Relaxed structures: P63/mmc Cr2AlC(0001) on P42/nmc HfO2(001)

9 cells of Cr2AlC(0001) on 5 of HfO2(001), with [1-100] along [110]; the film is strained by +3.0% and −0.9% in the plane and −0.9% along its normal. The learned potential PET-MAD placed the film on the substrate, for up to three pairs of terminations. DFT then relaxed up to 6 Å on each side of the interface, with the rest of the substrate held and the rest of the film rigid, and the same atoms of each slab alone.

The interface (18 Al, 18 C, 36 Cr, 35 Hf and 70 O atoms), relaxed in r2SCAN+rVV10:
177
Lattice="3.5642 3.5642 0 -10.6927 7.1284 0 0 0 43.2" pbc="T T F"
O -1.809 3.572 6.717
O 1.755 3.572 6.717
O -8.937 7.136 6.717
O -5.373 7.136 6.717
O -1.809 7.136 6.717
Hf -1.805 1.789 7.661
Hf 1.76 1.789 7.661
Hf -5.369 5.354 7.661
Hf -1.805 5.354 7.661
Hf -5.369 8.918 7.661
O -0.022 1.791 8.595
O -7.15 5.355 8.595
O -3.586 5.355 8.595
O -0.022 5.355 8.595
O -7.15 8.92 8.595
O -1.803 3.571 9.326
O 1.761 3.571 9.326
O -8.932 7.135 9.326
O -5.367 7.135 9.326
O -1.803 7.135 9.326
Hf -3.588 3.565 10.299
Hf -0.024 3.565 10.299
Hf 3.541 3.565 10.299
Hf -7.152 7.129 10.299
Hf -3.588 7.129 10.299
O -0.004 1.783 11.298
O -7.133 5.347 11.298
O -3.569 5.347 11.298
O -0.004 5.347 11.298
O -7.133 8.911 11.298
O -5.345 3.565 11.896
O -1.78 3.564 11.896
O 1.784 3.564 11.896
O -8.909 7.129 11.896
O -5.345 7.129 11.896
Hf -1.782 1.782 12.909
Hf 1.782 1.782 12.909
Hf -5.346 5.346 12.909
Hf -1.782 5.346 12.909
Hf -5.346 8.911 12.909
O 0 1.782 13.947
O -7.128 5.346 13.947
O -3.564 5.346 13.947
O 0 5.346 13.947
O -7.128 8.911 13.947
O -5.346 3.564 14.447
O -1.782 3.564 14.447
O 1.782 3.564 14.447
O -8.911 7.129 14.447
O -5.346 7.128 14.447
Hf 0 0 15.485
Hf -3.564 3.564 15.485
Hf 0 3.564 15.485
Hf -7.128 7.128 15.485
Hf -3.564 7.128 15.485
O 0 1.782 16.524
O -7.128 5.346 16.524
O -3.564 5.346 16.524
O 0 5.346 16.524
O -7.128 8.911 16.524
O -5.346 3.564 17.023
O -1.782 3.564 17.023
O 1.782 3.564 17.023
O -8.911 7.129 17.023
O -5.346 7.128 17.023
Hf -1.782 1.782 18.061
Hf 1.782 1.782 18.061
Hf -5.346 5.346 18.061
Hf -1.782 5.346 18.061
Hf -5.346 8.911 18.061
O -0.017 1.496 18.992
O -3.586 5.126 19.02
O -7.111 5.2 19.119
O 0.019 5.305 19.139
O -7.111 8.892 19.076
O -1.724 3.483 19.605
O -8.847 7.038 19.607
O 1.687 3.396 19.703
O -5.371 7.054 19.654
O -1.851 6.886 19.757
Hf -3.533 3.579 20.57
Hf -7.094 10.666 20.551
Hf -7.13 7.134 20.697
Hf -0.035 3.682 20.763
Hf -3.62 7.129 20.768
O -0.256 1.748 21.527
O -4.054 5.25 21.518
O -7.374 8.928 21.608
O -7.191 5.376 21.755
O -0.073 5.499 21.803
O -1.786 3.688 22.237
O -9.056 7.079 22.204
O -5.435 7.195 22.34
O 1.369 3.561 22.419
O -2.263 7.011 22.528
Hf 1.687 1.747 23.18
Hf -1.76 1.845 23.153
Hf -5.433 5.332 23.252
Hf -5.387 8.954 23.32
Hf -1.705 5.345 23.446
O -0.074 1.155 23.959
O -3.609 4.943 23.989
O -7.246 8.812 24.085
O -7.18 5.889 24.435
O 0.254 5.6 24.514
Cr 0.087 1.225 25.853
Cr -2.026 3.087 25.932
Cr 0.811 4.099 25.933
Cr -6.673 4.496 25.91
Cr -3.851 5.147 25.884
Cr -5.947 7.042 25.928
Cr -7.773 9.103 25.902
Cr -1.03 5.914 25.994
Cr -8.485 6.297 25.958
C 1.276 2.411 26.824
C -6.617 10.334 26.845
C -2.699 6.371 26.854
C -1.496 1.598 26.966
C -3.502 3.619 27.015
C -0.767 4.32 26.978
C -5.439 5.556 26.966
C -7.438 7.572 27.004
C -4.716 8.276 26.965
Cr 2.471 3.575 27.942
Cr -0.302 2.764 27.974
Cr -5.098 3.969 27.984
Cr -2.318 4.782 28.007
Cr -4.253 6.741 27.986
Cr -9.04 7.95 27.954
Cr -6.258 8.746 27.998
Cr 0.462 5.539 28.086
Cr -7.057 5.931 28.066
Al 0.05 1.176 30.067
Al -1.899 3.176 30.076
Al 0.865 3.927 30.072
Al -3.916 5.136 30.086
Al -1.147 5.94 30.088
Al -8.668 6.35 30.076
Al -5.866 7.139 30.075
Al -3.115 7.899 30.088
Al -7.865 9.103 30.07
Cr -0.322 2.781 32.144
Cr 2.45 3.574 32.144
Cr -5.074 3.97 32.144
Cr -2.302 4.762 32.144
Cr 0.47 5.554 32.144
Cr -7.054 5.95 32.144
Cr -4.282 6.742 32.144
Cr -9.034 7.93 32.144
Cr -6.262 8.722 32.144
C -1.505 1.601 33.214
C 1.267 2.393 33.214
C -3.485 3.581 33.214
C -0.713 4.373 33.214
C -5.465 5.561 33.214
C -2.693 6.353 33.214
C -7.446 7.541 33.214
C -4.673 8.333 33.214
C -6.654 10.313 33.214
Cr 0.083 1.208 34.26
Cr -1.897 3.188 34.26
Cr 0.876 3.981 34.26
Cr -3.877 5.169 34.26
Cr -1.105 5.961 34.26
Cr -8.629 6.357 34.26
Cr -5.857 7.149 34.26
Cr -3.085 7.941 34.26
Cr -7.837 9.129 34.26
Al -0.308 2.795 36.418
Al 2.464 3.587 36.418
Al -5.06 3.983 36.418
Al -2.288 4.775 36.418
Al 0.484 5.567 36.418
Al -7.04 5.963 36.418
Al -4.268 6.755 36.418
Al -9.02 7.943 36.418
Al -6.248 8.735 36.418

The strained slab of P63/mmc Cr2AlC(0001) alone (18 Al, 18 C and 36 Cr atoms), relaxed in r2SCAN+rVV10:
72
Lattice="3.5642 3.5642 0 -10.6927 7.1284 0 0 0 24" pbc="T T F"
Cr 0.104 1.212 6.777
Cr -1.876 3.192 6.777
Cr 0.896 3.984 6.777
Cr -3.856 5.172 6.777
Cr -1.084 5.964 6.777
Cr -8.609 6.36 6.777
Cr -5.836 7.152 6.777
Cr -3.064 7.944 6.777
Cr -7.817 9.132 6.777
C -1.483 1.605 7.766
C 1.289 2.397 7.766
C -3.463 3.585 7.766
C -0.691 4.377 7.766
C -5.443 5.565 7.766
C -2.671 6.357 7.766
C -7.423 7.545 7.766
C -4.651 8.337 7.766
C -6.631 10.317 7.766
Cr -0.291 2.796 8.843
Cr 2.482 3.588 8.843
Cr -5.043 3.984 8.843
Cr -2.271 4.776 8.843
Cr 0.502 5.568 8.843
Cr -7.023 5.964 8.843
Cr -4.251 6.756 8.843
Cr -9.003 7.944 8.843
Cr -6.231 8.736 8.843
Al 0.085 1.191 10.921
Al -1.896 3.172 10.921
Al 0.877 3.964 10.921
Al -3.876 5.152 10.921
Al -1.104 5.944 10.921
Al -8.628 6.34 10.921
Al -5.856 7.132 10.921
Al -3.084 7.924 10.921
Al -7.836 9.112 10.921
Cr -0.297 2.789 12.99
Cr 2.475 3.581 12.99
Cr -5.049 3.978 12.99
Cr -2.277 4.769 12.99
Cr 0.495 5.562 12.99
Cr -7.029 5.958 12.99
Cr -4.257 6.75 12.99
Cr -9.01 7.938 12.99
Cr -6.238 8.73 12.99
C -1.481 1.609 14.06
C 1.292 2.401 14.06
C -3.461 3.589 14.06
C -0.689 4.381 14.06
C -5.441 5.569 14.06
C -2.669 6.361 14.06
C -7.421 7.549 14.06
C -4.649 8.341 14.06
C -6.629 10.321 14.06
Cr 0.108 1.216 15.106
Cr -1.872 3.196 15.106
Cr 0.9 3.989 15.106
Cr -3.852 5.177 15.106
Cr -1.08 5.969 15.106
Cr -8.604 6.365 15.106
Cr -5.832 7.157 15.106
Cr -3.06 7.949 15.106
Cr -7.812 9.137 15.106
Al -0.283 2.803 17.264
Al 2.489 3.595 17.264
Al -5.035 3.991 17.264
Al -2.263 4.783 17.264
Al 0.509 5.575 17.264
Al -7.016 5.971 17.264
Al -4.243 6.763 17.264
Al -8.996 7.951 17.264
Al -6.224 8.743 17.264

The interface (18 Al, 18 C, 36 Cr, 35 Hf and 70 O atoms), relaxed in r2SCAN+rVV10:
177
Lattice="3.5642 3.5642 0 -10.6927 7.1284 0 0 0 43.2" pbc="T T F"
O -1.809 3.572 6.723
O 1.755 3.572 6.723
O -8.937 7.136 6.723
O -5.373 7.136 6.723
O -1.809 7.136 6.723
Hf -1.805 1.789 7.667
Hf 1.76 1.789 7.667
Hf -5.369 5.354 7.667
Hf -1.805 5.354 7.667
Hf -5.369 8.918 7.667
O -0.022 1.791 8.6
O -7.15 5.355 8.6
O -3.586 5.355 8.6
O -0.022 5.355 8.6
O -7.15 8.92 8.6
O -1.803 3.571 9.332
O 1.761 3.571 9.332
O -8.932 7.135 9.332
O -5.367 7.135 9.332
O -1.803 7.135 9.332
Hf -3.588 3.565 10.305
Hf -0.024 3.565 10.305
Hf 3.541 3.565 10.305
Hf -7.152 7.129 10.305
Hf -3.588 7.129 10.305
O -0.004 1.783 11.303
O -7.133 5.347 11.303
O -3.569 5.347 11.303
O -0.004 5.347 11.303
O -7.133 8.911 11.303
O -5.345 3.565 11.901
O -1.78 3.564 11.901
O 1.784 3.564 11.901
O -8.909 7.129 11.901
O -5.345 7.129 11.901
Hf -1.782 1.782 12.915
Hf 1.782 1.782 12.915
Hf -5.346 5.346 12.915
Hf -1.782 5.346 12.915
Hf -5.346 8.911 12.915
O 0 1.782 13.953
O -7.128 5.346 13.953
O -3.564 5.346 13.953
O 0 5.346 13.953
O -7.128 8.911 13.953
O -5.346 3.564 14.453
O -1.782 3.564 14.453
O 1.782 3.564 14.453
O -8.911 7.129 14.453
O -5.346 7.128 14.453
Hf 0 0 15.491
Hf -3.564 3.564 15.491
Hf 0 3.564 15.491
Hf -7.128 7.128 15.491
Hf -3.564 7.128 15.491
O 0 1.782 16.529
O -7.128 5.346 16.529
O -3.564 5.346 16.529
O 0 5.346 16.529
O -7.128 8.911 16.529
O -5.346 3.564 17.029
O -1.782 3.564 17.029
O 1.782 3.564 17.029
O -8.911 7.129 17.029
O -5.346 7.128 17.029
Hf -1.782 1.782 18.067
Hf 1.782 1.782 18.067
Hf -5.346 5.346 18.067
Hf -1.782 5.346 18.067
Hf -5.346 8.911 18.067
O 0.001 1.837 19.084
O -7.129 5.358 19.094
O -3.57 5.352 19.078
O -0.002 5.358 19.113
O -7.125 8.973 19.104
O 1.776 3.612 19.585
O -1.806 7.113 19.63
O -8.918 7.168 19.644
O -1.805 3.6 19.651
O -5.371 7.159 19.673
Hf 0.029 3.642 20.619
Hf -7.152 10.646 20.649
Hf -3.584 3.599 20.659
Hf -7.135 7.083 20.694
Hf -3.556 7.109 20.668
O -0.115 1.828 21.634
O -3.976 5.347 21.585
O -7.238 5.304 21.67
O -0.055 5.4 21.716
O -7.356 8.877 21.676
O 1.677 3.602 22.143
O -9.114 7.059 22.243
O -1.959 3.684 22.264
O -1.985 7 22.309
O -5.667 7.174 22.413
Hf 1.614 1.755 23.079
Hf -1.817 1.872 23.105
Hf -5.48 5.304 23.173
Hf -5.564 8.939 23.42
Hf -1.743 5.333 23.464
O -0.086 1.84 24.226
O 0.229 4.738 24.233
O -7.213 5.059 24.224
O -3.732 5.607 24.186
O -7.594 9.579 24.231
Al -0.111 1.86 26.036
Al -2.119 3.771 26.003
Al 0.547 4.663 26.029
Al -6.897 5.038 26.021
Al -4.003 5.812 25.988
Al -1.322 6.651 26.021
Al -8.769 6.987 25.967
Al -6.005 7.691 26.042
Al -7.894 9.708 26.016
Cr 2.283 4.229 27.933
Cr -3.278 2.653 28.015
Cr -0.495 3.439 27.993
Cr -5.229 4.646 28.009
Cr -2.466 5.414 28.029
Cr -7.218 6.604 28.024
Cr -4.421 7.399 28.017
Cr -9.186 8.582 27.974
Cr -6.409 9.368 28.017
C -1.675 2.241 29.038
C 1.1 3.038 29.024
C -10.388 7.4 29.032
C -3.654 4.237 29.076
C -0.88 5.019 29.071
C -5.625 6.218 29.073
C -2.849 7.007 29.074
C -7.609 8.196 29.063
C -4.831 8.981 29.076
Cr -0.089 1.846 30.089
Cr -2.059 3.826 30.118
Cr 0.717 4.618 30.099
Cr -6.81 5.027 30.126
Cr -4.042 5.819 30.129
Cr -1.27 6.612 30.124
Cr -8.803 7.016 30.112
Cr -6.021 7.8 30.124
Cr -8.014 9.787 30.095
Al -3.239 2.665 32.178
Al -0.467 3.457 32.178
Al 2.305 4.249 32.178
Al -5.219 4.645 32.178
Al -2.447 5.437 32.178
Al -7.199 6.625 32.178
Al -4.427 7.417 32.178
Al -9.18 8.605 32.178
Al -6.407 9.397 32.178
Cr -0.077 1.868 34.27
Cr -2.057 3.848 34.27
Cr 0.715 4.64 34.27
Cr -6.809 5.036 34.27
Cr -4.037 5.828 34.27
Cr -1.265 6.62 34.27
Cr -8.789 7.016 34.27
Cr -6.017 7.808 34.27
Cr -7.997 9.788 34.27
C -1.668 2.259 35.354
C 1.104 3.051 35.354
C -3.648 4.239 35.354
C -0.876 5.031 35.354
C -5.628 6.219 35.354
C -2.856 7.011 35.354
C -10.38 7.407 35.354
C -7.608 8.199 35.354
C -4.836 8.991 35.354
Cr -3.259 2.647 36.344
Cr -0.486 3.439 36.344
Cr 2.286 4.231 36.344
Cr -5.239 4.627 36.344
Cr -2.466 5.419 36.344
Cr -7.219 6.607 36.344
Cr -4.447 7.399 36.344
Cr -9.199 8.587 36.344
Cr -6.427 9.379 36.344

The strained slab of P63/mmc Cr2AlC(0001) alone (18 Al, 18 C and 36 Cr atoms), relaxed in r2SCAN+rVV10:
72
Lattice="3.5642 3.5642 0 -10.6927 7.1284 0 0 0 24" pbc="T T F"
Al -0.116 1.87 6.856
Al 2.656 2.662 6.856
Al -2.096 3.85 6.856
Al 0.676 4.642 6.856
Al -6.849 5.038 6.856
Al -4.076 5.83 6.856
Al -1.304 6.622 6.856
Al -8.829 7.019 6.856
Al -6.056 7.811 6.856
Cr 1.471 1.477 8.921
Cr -3.281 2.665 8.921
Cr -0.509 3.457 8.921
Cr 2.263 4.249 8.921
Cr -5.262 4.645 8.921
Cr -2.489 5.437 8.921
Cr -7.242 6.625 8.921
Cr -4.47 7.417 8.921
Cr -6.45 9.397 8.921
C 0.285 0.291 9.977
C -1.695 2.271 9.977
C 1.077 3.063 9.977
C -3.675 4.251 9.977
C -0.903 5.043 9.977
C -5.655 6.232 9.977
C -2.883 7.024 9.977
C -7.635 8.212 9.977
C -4.863 9.004 9.977
Cr -0.11 1.876 11.033
Cr 2.662 2.668 11.033
Cr -2.09 3.857 11.033
Cr 0.682 4.649 11.033
Cr -6.842 5.045 11.033
Cr -4.07 5.837 11.033
Cr -1.298 6.629 11.033
Cr -8.822 7.025 11.033
Cr -6.05 7.817 11.033
Al 1.488 1.494 13.101
Al -3.265 2.682 13.101
Al -0.493 3.474 13.101
Al 2.28 4.266 13.101
Al -5.245 4.662 13.101
Al -2.473 5.454 13.101
Al -7.225 6.643 13.101
Al -4.453 7.435 13.101
Al -6.433 9.415 13.101
Cr -0.102 1.885 15.192
Cr 2.67 2.678 15.192
Cr -2.083 3.866 15.192
Cr 0.69 4.658 15.192
Cr -6.835 5.054 15.192
Cr -4.063 5.846 15.192
Cr -1.29 6.638 15.192
Cr -8.815 7.034 15.192
Cr -6.043 7.826 15.192
C 0.287 0.296 16.276
C -1.693 2.276 16.276
C 1.079 3.068 16.276
C -3.674 4.256 16.276
C -0.901 5.048 16.276
C -5.654 6.236 16.276
C -2.882 7.029 16.276
C -7.634 8.216 16.276
C -4.862 9.009 16.276
Cr 1.468 1.476 17.266
Cr -3.284 2.664 17.266
Cr -0.512 3.456 17.266
Cr 2.26 4.248 17.266
Cr -5.264 4.644 17.266
Cr -2.492 5.436 17.266
Cr -7.244 6.624 17.266
Cr -4.472 7.416 17.266
Cr -6.452 9.396 17.266
